Relaxed structures: In0.75Ga0.25Sb/In0.1875Al0.3125Ga0.5Sb on In0.3125Ga0.6875Sb(001)

Each layer is strained to the substrate's lattice, and an alloy is one quasirandom cell.

Bulk In0.75Ga0.25Sb, strained in its (001) plane (4 Ga, 12 In and 16 Sb atoms), relaxed in r2SCAN+rVV10:
32
Lattice="8.8247 0 0 0 8.8247 0 0 0 13.2176" pbc="T T T"
In 4.428 0.021 0.809
In 8.807 0.027 0.791
Ga 4.433 4.387 0.801
In 8.812 4.39 0.787
Sb 2.312 4.397 2.385
Sb 6.52 4.411 2.411
Sb 2.212 0.007 2.482
Sb 6.612 0 2.509
In 2.276 2.23 4.151
In 6.55 2.233 4.157
In 2.279 6.59 4.157
In 6.556 6.591 4.161
Sb 0.001 2.218 5.747
Sb 8.819 6.607 5.774
Sb 4.413 2.207 5.959
Sb 4.432 6.617 5.985
Ga 4.433 0.018 7.48
In 8.799 0.018 7.458
Ga 4.435 4.396 7.473
In 8.8 4.397 7.456
Sb 2.3 0 9.027
Sb 2.293 4.413 9.001
Sb 6.517 0.091 9.118
Sb 6.529 4.326 9.093
In 2.253 2.223 10.713
Ga 6.554 2.226 10.713
In 2.268 6.602 10.715
In 6.562 6.606 10.716
Sb 8.726 2.207 12.244
Sb 0.004 6.623 12.336
Sb 4.495 2.292 12.389
Sb 4.414 6.527 12.484

Bulk In0.1875Al0.3125Ga0.5Sb, strained in its (001) plane (5 Al, 8 Ga, 3 In and 16 Sb atoms), relaxed in r2SCAN+rVV10:
32
Lattice="8.8247 0 0 0 8.8247 0 0 0 12.3402" pbc="T T T"
In 0.007 0.023 0.793
Al 4.405 0.024 0.807
Al 0.006 4.389 0.789
Ga 4.403 4.393 0.8
Sb 2.224 4.389 2.313
Sb 6.596 4.412 2.304
Sb 2.285 0.02 2.417
Sb 6.543 0 2.406
Ga 2.235 2.238 3.863
Ga 6.587 2.238 3.862
Al 2.235 6.585 3.865
Ga 6.586 6.586 3.867
Sb 0.009 2.287 5.302
Sb 8.814 6.526 5.33
Sb 4.399 2.22 5.398
Sb 4.421 6.609 5.429
In 0.016 0.01 6.92
Ga 4.402 0.02 6.918
Ga 0.012 4.39 6.906
Ga 4.403 4.397 6.913
Sb 6.61 4.328 8.381
Sb 2.219 4.411 8.441
Sb 6.529 0.092 8.484
Sb 2.302 8.822 8.548
Al 2.237 2.237 10.015
Ga 6.582 2.245 10.014
Al 2.246 6.585 10.02
In 6.585 6.589 10.024
Sb 8.811 2.287 11.479
Sb 4.421 2.231 11.589
Sb 0.086 6.535 11.567
Sb 4.332 6.602 11.679

A superlattice of the two layers (8 Al, 17 Ga, 23 In and 48 Sb atoms), relaxed in r2SCAN:
96
Lattice="8.8247 0 0 0 8.8247 0 0 0 38.3367" pbc="T T T"
In 0.001 4.422 0.846
Ga 4.416 4.42 0.815
In 0 8.816 0.831
In 4.413 8.813 0.784
Sb 2.322 4.431 2.429
Sb 6.508 4.418 2.421
Sb 2.232 8.803 2.508
Sb 6.594 8.818 2.498
In 2.279 2.226 4.148
In 6.551 2.226 4.153
In 2.281 6.596 4.216
In 6.553 6.597 4.169
Sb 0.002 2.22 5.746
Sb 8.806 6.609 5.797
Sb 4.415 2.208 5.96
Sb 4.445 6.619 6.011
Ga 4.435 0.024 7.486
In 8.797 0.025 7.466
Ga 4.435 4.391 7.483
In 8.798 4.392 7.471
Sb 2.302 0.003 9.031
Sb 2.296 4.411 9.015
Sb 6.516 0.096 9.124
Sb 6.525 4.327 9.107
In 2.252 2.217 10.724
Ga 6.549 2.224 10.719
In 2.271 6.609 10.722
In 6.563 6.614 10.723
Sb 8.721 2.207 12.24
Sb 0.005 6.627 12.338
Sb 4.496 2.28 12.401
Sb 4.417 6.542 12.499
In 8.803 0.034 14.006
Ga 4.437 4.385 14.01
In 8.81 4.388 13.994
In 4.432 0.027 14.07
Sb 2.309 4.379 15.577
Sb 6.524 4.406 15.617
Sb 2.188 0.025 15.717
Sb 6.636 0.004 15.759
In 2.246 6.57 17.328
In 2.245 2.249 17.389
In 6.584 2.252 17.392
In 6.585 6.571 17.381
Sb 0.001 2.32 19.045
Sb 0.015 6.501 19.016
Sb 4.402 6.616 19.125
Sb 4.416 2.207 19.153
Al 0.001 4.419 20.65
Ga 4.414 4.419 20.621
In 0.001 8.815 20.592
Al 4.414 8.816 20.655
Sb 2.235 4.42 22.139
Sb 6.591 4.42 22.151
Sb 2.275 8.819 22.231
Sb 6.554 8.816 22.241
Ga 2.236 2.236 23.658
Ga 6.588 2.234 23.689
Al 2.235 6.59 23.711
Ga 6.585 6.588 23.711
Sb 0.017 2.287 25.117
Sb 4.393 2.216 25.212
Sb 8.814 6.525 25.167
Sb 4.42 6.611 25.266
In 0.019 0.013 26.746
Ga 4.4 0.023 26.742
Ga 0.015 4.384 26.729
Ga 4.4 4.391 26.735
Sb 6.612 4.324 28.199
Sb 6.527 0.093 28.303
Sb 2.218 4.408 28.264
Sb 2.305 8.822 28.372
Al 2.236 2.235 29.833
Ga 6.58 2.243 29.831
Al 2.246 6.583 29.838
In 6.583 6.588 29.843
Sb 8.811 2.274 31.289
Sb 4.418 2.237 31.4
Sb 0.088 6.547 31.383
Sb 4.328 6.593 31.497
Al 4.402 0.027 32.941
Al 0.008 4.383 32.912
In 0.012 0.027 32.972
Ga 4.398 4.386 32.971
Sb 6.62 4.406 34.438
Sb 2.197 4.378 34.461
Sb 2.31 0.031 34.576
Sb 6.519 0.004 34.551
Ga 2.231 2.244 36.043
Ga 6.591 2.243 36.006
Al 2.229 6.582 35.992
Ga 6.589 6.58 35.992
Sb 8.815 6.611 37.446
Sb 8.817 2.214 37.473
Sb 4.417 6.508 37.529
Sb 4.419 2.31 37.554
